Relaxed surfaces of La2NiO4 (Cmce)

Miller indices refer to the conventional cell with roughly a = 5.4 Å, b = 12.5 Å, c = 5.5 Å. A slab's termination, or an adsorbate's site, needn't be the most stable one. Unless it was free, the lattice is the bulk crystal's, which may come from another functional.

A (131) slab (16 La, 8 Ni and 32 O atoms), relaxed in r2SCAN+rVV10+U:
56
Lattice="7.7958 0 0 -2.0709 8.5315 0 0 0 26.9076" pbc="T T F"
O -0.114 0.604 8.247
O 3.815 4.762 8.221
O -0.045 6.406 8.351
La 5.876 5.129 9.007
Ni -0.063 2.426 9.113
La 1.752 5.111 9.058
O 1.86 2.692 9.206
O 5.81 2.682 9.188
Ni 3.838 2.913 9.249
La -0.307 8.486 9.359
La 5.932 0.053 9.542
O 3.858 1.143 10.239
O 5.498 6.93 10.507
O -0.149 4.297 10.67
O 2.117 6.755 10.662
O -0.068 1.434 10.772
O 3.899 3.988 11.014
La 1.923 2.521 11.786
La 5.794 2.601 11.799
O -0.123 8.381 11.869
Ni 1.826 8.507 11.917
O 5.841 0.133 12.108
Ni -2.067 8.514 12.069
La 3.793 5.966 12.274
La -0.046 5.903 12.368
O 1.705 4.364 13.274
O 3.698 1.686 13.364
O 5.768 7.104 13.423
O 6.006 4.176 13.544
O 1.865 7.289 13.485
O 0.204 1.498 13.634
La -0.117 8.49 14.54
La 3.84 8.427 14.634
O 3.863 5.729 14.8
Ni 1.905 5.879 14.838
Ni 5.807 5.886 14.99
O -0.04 6.012 15.039
La -0.015 3.341 15.122
La 3.91 3.26 15.108
O 5.805 1.874 15.894
O 1.977 4.427 16.136
O 2.057 1.565 16.238
O 5.516 7.638 16.246
O 2.135 7.463 16.401
O 5.846 4.718 16.668
La 3.772 5.808 17.365
La 0.145 5.907 17.548
Ni 5.866 2.948 17.659
O 0.048 3.169 17.702
O 3.894 3.18 17.719
La 0.156 0.75 17.85
Ni 1.971 3.435 17.794
La 3.828 0.733 17.9
O -0.118 7.987 18.556
O 5.889 1.099 18.686
O 2.022 5.258 18.66

A (010) slab (8 La, 4 Ni and 16 O atoms), relaxed in r2SCAN+rVV10+U:
28
Lattice="5.4547 0 0 0 5.5696 0 0 0 26.2637" pbc="T T F"
O 2.651 3.139 7.79
O 5.378 5.196 7.789
La 0.285 2.901 8.176
La 3.013 5.434 8.176
O 1.702 1.119 9.72
O 4.43 1.647 9.72
Ni 2.803 2.766 9.919
Ni 0.076 5.569 9.918
O 1.196 3.928 10.137
O 3.923 4.407 10.137
La 2.649 0.048 11.71
La 5.377 2.716 11.71
O 0.105 0.283 12.162
O 2.832 2.482 12.162
O 5.34 3.067 14.079
O 2.613 5.266 14.079
La 2.795 2.833 14.531
La 0.068 5.501 14.531
O 4.248 1.142 16.104
O 1.521 1.621 16.104
Ni 5.368 2.783 16.322
Ni 2.641 5.55 16.323
O 3.742 3.902 16.521
O 1.015 4.43 16.521
La 5.159 0.115 18.065
La 2.432 2.649 18.065
O 2.793 0.353 18.452
O 0.066 2.41 18.452

A (111) slab (12 La, 6 Ni and 24 O atoms), relaxed in r2SCAN+rVV10+U with the first 18 atoms held:
42
Lattice="6.7864 0 0 -2.1921 7.4812 0 0 0 26.3577" pbc="T T F"
O 3.671 7.099 11.101
O 0.409 2.235 11.539
Ni 1.096 0.406 11.584
Ni 0 4.147 11.584
O -0.409 6.058 11.629
O 3.115 1.194 12.067
O 2.019 4.541 12.42
La 4.137 5.405 12.894
La 5.233 1.571 12.978
O -0.687 3.903 13.398
O 0.687 0.244 13.489
La 1.554 2.575 13.909
La 0.458 6.222 13.993
O 2.575 7.086 14.466
O 3.671 2.952 14.819
Ni 0 0 15.302
Ni -1.096 3.741 15.302
O 5.003 5.57 15.257
O 1.491 2.586 7.901
Ni 1.369 4.579 7.94
O 0.421 6.335 7.92
Ni 2.43 0.834 7.957
O 3.006 5.085 8.927
O 4.089 1.325 8.983
La -0.476 2.039 9.307
La -1.607 5.704 9.363
O 1.346 0.509 9.586
O 0.39 4.282 9.625
La 2.69 2.935 10.245
La 1.56 6.69 10.177
O 4.787 3.724 10.899
O -0.485 1.892 15.313
O 0.929 4.406 15.701
O 2.013 0.47 15.875
La 4.086 1.197 16.632
La 3.02 4.878 16.713
La 0.515 2.153 17.438
O 5.45 3.68 17.413
La -0.548 5.947 17.405
O 4.299 7.395 17.412
O 2.609 2.785 17.717
O 1.557 6.483 17.686

A (001) slab (24 La, 12 Ni and 48 O atoms), relaxed in r2SCAN+rVV10+U with the first 32 atoms held:
84
Lattice="5.4547 0 0 0 12.4284 0 0 0 32.3489" pbc="T T F"
O 1.364 0.152 13.39
O 4.091 0.152 13.39
O 1.364 6.366 13.39
O 4.091 6.366 13.39
O 0 4.009 14.518
O 2.727 10.224 14.518
La 2.727 4.518 14.719
La 0 10.732 14.719
Ni 2.727 0 14.782
La 0 1.697 14.845
Ni 0 6.214 14.782
La 2.727 7.911 14.845
O 2.727 2.205 15.046
O 0 8.419 15.046
O 1.364 6.062 16.174
O 4.091 6.062 16.174
O 1.364 12.277 16.174
O 4.091 12.277 16.174
O 0 2.205 17.303
O 2.727 8.419 17.303
La 2.727 1.697 17.504
La 0 7.911 17.504
Ni 0 0 17.567
La 0 4.518 17.63
Ni 2.727 6.214 17.567
La 2.727 10.732 17.63
O 2.727 4.009 17.831
O 0 10.224 17.831
O 1.364 0.152 18.959
O 4.091 0.152 18.959
O 1.364 6.366 18.959
O 4.091 6.366 18.959
O 3.538 6.208 8.128
O 4.644 12.422 8.128
Ni 5.276 6.194 9.175
Ni 2.906 12.409 9.175
La 5.389 1.805 9.34
O 0.151 4.139 9.307
La 2.793 8.019 9.34
O 2.577 10.353 9.307
La 2.708 4.511 9.353
La 0.019 10.725 9.353
O 2.916 2.149 9.493
O 5.266 8.364 9.493
O 1.321 0.077 10.443
O 1.407 6.291 10.443
O 4.165 6.079 10.745
O 4.017 12.293 10.745
O 5.368 2.208 11.836
O 2.814 8.422 11.836
La 2.737 1.696 11.947
La 5.445 7.91 11.947
Ni 0.01 0.066 11.996
La 0.044 4.524 12.039
Ni 2.718 6.28 11.996
La 2.683 10.739 12.039
O 2.629 4.056 12.154
O 0.098 10.271 12.154
O 5.356 4.055 20.195
O 2.826 10.27 20.195
La 2.771 4.524 20.311
La 5.411 10.738 20.311
Ni 2.737 0.066 20.353
La 0.01 1.695 20.402
Ni 5.445 6.28 20.353
La 2.717 7.909 20.402
O 2.64 2.207 20.513
O 0.087 8.421 20.513
O 1.437 6.078 21.604
O 1.29 12.292 21.604
O 4.048 0.073 21.906
O 4.134 6.288 21.906
O 0.187 2.147 22.856
O 2.54 8.361 22.856
La 2.66 1.802 23.009
O 2.874 4.136 23.04
La 5.435 4.508 22.996
La 0.067 8.016 23.009
O 5.308 10.35 23.04
La 2.747 10.722 22.996
Ni 2.548 6.191 23.173
Ni 0.179 12.406 23.173
O 0.81 6.204 24.221
O 1.917 12.418 24.221

A (100) slab (24 La, 12 Ni and 48 O atoms), relaxed in r2SCAN+rVV10+U with the first 32 atoms held:
84
Lattice="5.5696 0 0 0 12.4284 0 0 0 32.004" pbc="T T F"
O 4.177 0.152 13.275
O 1.392 6.062 13.275
O 4.177 6.366 13.275
O 1.392 12.277 13.275
Ni 2.785 0 14.638
La 0.063 1.697 14.638
O 2.521 2.205 14.638
O 5.305 4.009 14.638
La 2.848 4.518 14.638
Ni 0 6.214 14.638
La 2.722 7.911 14.638
O 0.264 8.419 14.638
O 3.049 10.224 14.638
La 5.507 10.732 14.638
O 4.177 0.152 16.002
O 1.392 6.062 16.002
O 4.177 6.366 16.002
O 1.392 12.277 16.002
Ni 0 0 17.366
La 2.722 1.697 17.366
O 0.264 2.205 17.366
O 3.049 4.009 17.366
La 5.507 4.518 17.366
Ni 2.785 6.214 17.366
La 0.063 7.911 17.366
O 2.521 8.419 17.366
O 5.305 10.224 17.366
La 2.848 10.732 17.366
O 4.177 0.152 18.729
O 1.392 6.062 18.729
O 4.177 6.366 18.729
O 1.392 12.277 18.729
O 1.936 6.169 8.08
O 0.849 12.384 8.08
Ni 0.19 6.183 9.119
Ni 2.596 12.397 9.119
La 0.123 1.772 9.285
O 5.352 4.114 9.315
La 2.839 4.483 9.309
La 2.662 7.986 9.285
O 3.003 10.328 9.315
La 5.516 10.697 9.309
O 2.505 2.148 9.429
O 0.281 8.362 9.429
O 4.221 0.145 10.352
O 4.134 6.359 10.352
O 1.321 6.055 10.668
O 1.464 12.27 10.668
Ni 5.558 0.003 11.902
La 2.743 1.685 11.904
O 0.233 2.179 11.914
O 3.031 4.035 11.929
La 5.503 4.509 11.929
Ni 2.797 6.217 11.902
La 0.042 7.899 11.904
O 2.552 8.394 11.914
O 5.324 10.249 11.928
La 2.851 10.724 11.929
La 0.066 1.705 20.075
O 2.538 2.179 20.075
O 5.336 4.035 20.09
La 2.827 4.53 20.1
Ni 0.011 6.212 20.102
La 2.718 7.919 20.075
O 0.246 8.394 20.076
O 3.018 10.249 20.09
La 5.527 10.744 20.1
Ni 2.773 12.426 20.102
O 4.249 0.159 21.336
O 4.105 6.373 21.336
O 1.349 6.069 21.652
O 1.436 12.283 21.652
O 3.065 4.066 22.575
O 5.289 10.28 22.575
La 2.73 1.732 22.695
O 0.218 2.101 22.689
La 5.447 4.442 22.719
La 0.054 7.945 22.695
O 2.567 8.315 22.689
La 2.907 10.656 22.719
Ni 5.38 0.031 22.885
Ni 2.974 6.245 22.885
O 3.633 0.045 23.924
O 4.72 6.259 23.924

A (111) slab (20 La, 10 Ni and 40 O atoms), relaxed in r2SCAN+rVV10+U with the first 28 atoms held:
70
Lattice="6.7864 0 0 -2.1921 7.4812 0 0 0 33.7948" pbc="T T F"
O -0.687 3.903 13.398
O 0.687 0.244 13.489
La 1.554 2.575 13.909
La 0.458 6.222 13.993
O 2.575 7.086 14.466
O 3.671 2.952 14.819
Ni 0 0 15.302
O -0.409 1.911 15.348
Ni -1.096 3.741 15.302
O 5.003 5.57 15.257
O 0.923 4.529 15.786
O 2.019 0.395 16.139
La 4.137 1.259 16.612
La 3.041 4.906 16.696
O 3.907 7.238 17.116
O 5.281 3.578 17.207
La -0.639 5.91 17.627
La 0.458 2.076 17.711
O 2.575 2.94 18.185
O 1.479 6.287 18.538
O 5.003 1.424 18.976
Ni 4.594 3.335 19.021
Ni 3.498 7.075 19.021
O 4.185 5.246 19.066
O 0.923 0.382 19.504
O -0.173 3.73 19.857
La 1.945 4.594 20.331
La 3.041 0.759 20.415
O 1.513 2.568 7.917
O 0.424 6.31 7.931
Ni 2.438 0.808 7.963
Ni 1.367 4.558 7.952
O 4.085 1.289 9.005
O 2.993 5.069 8.973
La -0.487 1.995 9.331
La -1.599 5.687 9.367
O 1.35 0.485 9.582
O 0.352 4.246 9.61
La 2.671 2.913 10.241
La 1.564 6.661 10.211
O 4.771 3.649 10.929
O 3.678 7.178 11.128
O 0.454 2.233 11.55
Ni 1.112 0.399 11.582
Ni -0.036 4.12 11.573
O -0.468 6.024 11.598
O 3.069 1.134 12.124
O 1.979 4.599 12.366
La 4.121 5.405 12.912
La 5.199 1.577 12.966
O 3.898 3.103 20.842
O 2.999 6.885 20.902
La 6.191 1.753 21.343
La 5.075 5.417 21.386
O 0.42 6.207 21.985
O 1.533 2.232 22.185
O 4.09 1.096 22.746
O 2.873 4.804 22.733
Ni 3.459 2.938 22.766
Ni 2.41 6.698 22.776
O 5.54 3.595 23.13
O 4.44 7.22 23.251
La 1.911 0.417 24.078
La 0.829 4.132 24.115
La 4.056 5.165 24.838
La 5.136 1.399 24.859
O 3.275 2.9 24.869
O 2.15 6.633 24.873
O 0.448 2.022 25.122
O -0.622 5.728 25.109

A (110) slab (24 La, 12 Ni and 48 O atoms), relaxed in r2SCAN+rVV10+U:
84
Lattice="6.7864 0 0 0 11.1393 0 0 0 30.6243" pbc="T T F"
Ni 0.336 11.087 8.072
O 2.015 10.564 8.625
La 1.345 3.2 8.745
La 1.416 8.115 8.793
O 6.021 9.842 8.889
O 6.468 1.398 8.985
O 6.134 4.228 9.019
O 2.066 5.428 9.053
O 6.324 6.939 9.134
O 3.428 2.397 9.638
La 4.285 5.672 9.642
La 4.022 0.023 9.663
O 3.501 8.075 9.735
Ni 5.494 2.771 10.146
Ni 5.543 8.375 10.198
La 0.452 5.558 11.054
O 0.891 8.581 11.142
La 0.4 11.065 11.081
O 0.902 3.092 11.184
O 5.271 1.392 11.544
O 4.962 4.166 11.485
O 5.023 9.772 11.467
O 5.262 6.998 11.644
O 2.572 0.197 11.911
La 3.023 2.727 12.118
O 2.52 5.845 12.142
La 3.028 8.286 12.162
Ni 4.588 0.01 12.79
Ni 4.574 5.575 12.824
La 6.138 2.862 13.462
La 6.134 8.41 13.503
O 6.644 10.901 13.604
O 6.591 5.305 13.718
O 3.949 4.176 14.031
O 3.951 9.757 14.01
O 4.185 1.401 14.098
O 4.223 6.962 14.161
O 1.473 2.542 14.398
O 1.47 8.096 14.425
La 1.953 0.078 14.628
La 1.946 5.618 14.614
Ni 3.498 2.785 15.312
Ni 3.498 8.354 15.312
La 5.044 5.491 15.996
La 5.05 11.091 16.01
O 5.523 3.028 16.226
O 5.527 8.613 16.2
O 2.812 4.168 16.527
O 2.773 9.747 16.463
O 3.048 1.393 16.593
O 3.045 6.952 16.614
O 0.406 0.265 16.906
O 0.353 5.808 17.02
La 0.863 8.299 17.121
La 0.858 2.707 17.162
Ni 2.408 5.559 17.835
Ni 2.422 11.134 17.8
La 3.974 2.842 18.507
La 3.968 8.423 18.463
O 4.476 10.863 18.482
O 4.425 5.372 18.713
O 1.734 9.71 18.98
O 2.034 1.404 19.139
O 1.725 4.177 19.08
O 1.973 6.937 19.157
O 6.094 2.478 19.44
La 6.596 5.644 19.543
O 6.105 8.128 19.482
La 6.544 0.012 19.57
Ni 1.453 8.334 20.426
Ni 1.502 2.798 20.478
O 3.496 8.634 20.89
O 3.569 3.173 20.986
La 2.974 5.547 20.961
La 2.711 11.037 20.983
O 0.672 9.77 21.491
O 4.931 0.141 21.571
O 0.862 1.342 21.606
O 0.528 4.171 21.639
O 0.975 6.867 21.736
La 5.58 8.594 21.831
La 5.651 2.37 21.879
O 4.981 6.145 21.999
Ni 6.661 5.622 22.553

A (120) slab (24 La, 12 Ni and 48 O atoms), relaxed in r2SCAN+rVV10+U:
84
Lattice="5.5696 0 0 0 16.5372 0 0 0 27.7495" pbc="T T F"
O 3.941 0.17 7.856
O 4.414 8.438 7.856
La 2.762 2.024 8.017
La 0.022 10.293 8.017
O 0.509 2.203 8.455
O 2.276 10.471 8.456
Ni 5.557 7.313 8.847
Ni 2.798 15.582 8.848
O 3.188 3.551 9.567
O 1.381 6.231 9.56
O 5.167 11.819 9.567
O 1.405 14.5 9.561
La 5.537 0.114 9.775
La 0.001 4.038 9.789
La 2.817 8.382 9.775
La 2.785 12.307 9.789
O 4.302 6.385 9.928
O 4.053 14.654 9.929
O 2.475 0.585 10.147
O 0.31 8.853 10.148
Ni 2.814 5.381 10.705
Ni 5.541 13.651 10.706
O 5.29 1.864 11.434
O 3.065 10.132 11.434
O 1.401 4.396 11.703
O 1.384 12.664 11.704
La 2.87 2.297 11.757
La 5.485 10.565 11.757
O 4.165 4.612 11.947
La 0.099 6.651 11.942
O 4.189 12.88 11.947
La 2.686 14.92 11.942
O 2.527 7.032 12.235
O 0.258 15.3 12.235
Ni 0.005 3.603 12.861
Ni 2.779 11.872 12.862
O 3.042 0.14 13.463
O 5.313 8.409 13.463
La 5.524 0.515 13.756
O 1.406 2.6 13.771
La 2.83 8.783 13.756
O 1.379 10.869 13.771
O 4.191 2.797 13.978
La 2.74 4.883 13.994
O 4.164 11.066 13.979
La 0.045 13.151 13.994
O 0.257 5.257 14.287
O 2.528 13.526 14.287
Ni 2.79 1.794 14.888
Ni 5.564 10.063 14.888
O 3.043 6.634 15.515
O 5.312 14.903 15.514
O 1.381 0.786 15.802
La 5.471 7.015 15.808
O 1.404 9.054 15.803
La 2.884 15.284 15.808
O 4.186 1.002 16.046
La 0.085 3.101 15.993
O 4.169 9.271 16.046
La 2.7 11.369 15.993
O 2.505 3.534 16.316
O 0.28 11.802 16.316
Ni 0.029 0.015 17.044
Ni 2.756 8.285 17.045
O 5.26 4.813 17.602
O 3.095 13.081 17.602
O 1.267 7.281 17.821
O 1.517 15.549 17.821
La 2.785 1.359 17.96
La 2.752 5.284 17.974
La -0.001 9.628 17.961
La 0.032 13.552 17.974
O 0.403 1.847 18.182
O 4.189 7.435 18.19
O 2.382 10.116 18.183
O 4.165 15.704 18.189
Ni 0.013 6.353 18.902
Ni 2.771 14.621 18.902
O 3.294 3.195 19.294
O 5.061 11.463 19.294
La 5.547 3.374 19.733
La 2.807 11.642 19.733
O 1.156 5.228 19.894
O 1.629 13.497 19.894

A (132) slab (20 La, 10 Ni and 40 O atoms), relaxed in r2SCAN+rVV10+U with the first 25 atoms held:
70
Lattice="8.7793 0 0 -1.8568 10.1051 0 0 0 26.0397" pbc="T T F"
O 4.342 1.65 11.145
La 7.236 6.911 11.157
O 1.414 1.271 11.466
O 4.661 6.47 11.622
O 6.621 4.277 11.806
La 2.22 5.868 11.836
Ni 2.614 2.689 12.076
O 7.386 1.1 12.346
La 1.151 9.614 12.317
O -1.29 9.012 12.53
O 3.814 4.106 12.686
O 0.886 3.727 13.007
La 4.914 8.571 12.996
Ni 5.228 5.377 13.14
La 5.542 2.183 13.285
O 0.791 7.028 13.274
O 6.642 6.648 13.594
O 2.966 1.743 13.75
O 3.07 9.655 13.934
La 0.526 1.14 13.964
Ni -0.937 8.066 14.204
La -0.544 4.886 14.445
O 3.835 6.477 14.475
O 5.795 4.284 14.658
O 0.262 9.484 14.814
O 0.763 3.263 8.026
Ni 7.869 2.556 8.132
La 6.308 8.53 8.236
O 4.071 8.634 8.245
O 3.76 0.288 8.437
La 1.724 8.102 8.708
O 8.314 0.838 8.957
Ni 1.508 4.739 8.99
La 2.024 1.439 9.16
O 6.38 2.88 9.157
O 5.987 6.462 9.158
O 2.885 6.07 9.295
O -0.44 8.803 9.572
La 5.77 0.555 9.741
Ni 4.273 7.413 9.918
O 2.433 3.577 10.245
La 4.819 4.34 10.184
O 0.277 5.519 10.345
O 5.542 8.841 10.512
O 2.613 8.468 10.814
Ni 8.759 0.012 10.993
La -0.344 3.245 11.019
O 6.139 9.345 14.844
La 3.118 3.917 15.13
Ni 3.547 0.666 15.293
O 7.882 2.398 15.314
O 4.969 1.935 15.615
La 2.197 7.586 15.707
O 1.324 5.201 15.879
O -0.907 7.19 16.006
La 5.619 6.333 16.193
Ni 6.175 3.315 16.321
La 6.552 0.035 16.562
O 2.112 2.082 16.586
O 4.214 7.926 16.857
O 7.54 4.646 16.963
O 4.422 4.248 17.063
O 2.135 10.046 17.115
Ni 0.094 6.026 17.243
La -0.221 9.268 17.182
La -0.042 2.658 17.526
O 8.607 0.385 17.772
O 1.023 7.467 17.897
La 4.133 2.141 17.975
O 6.383 2.099 17.959
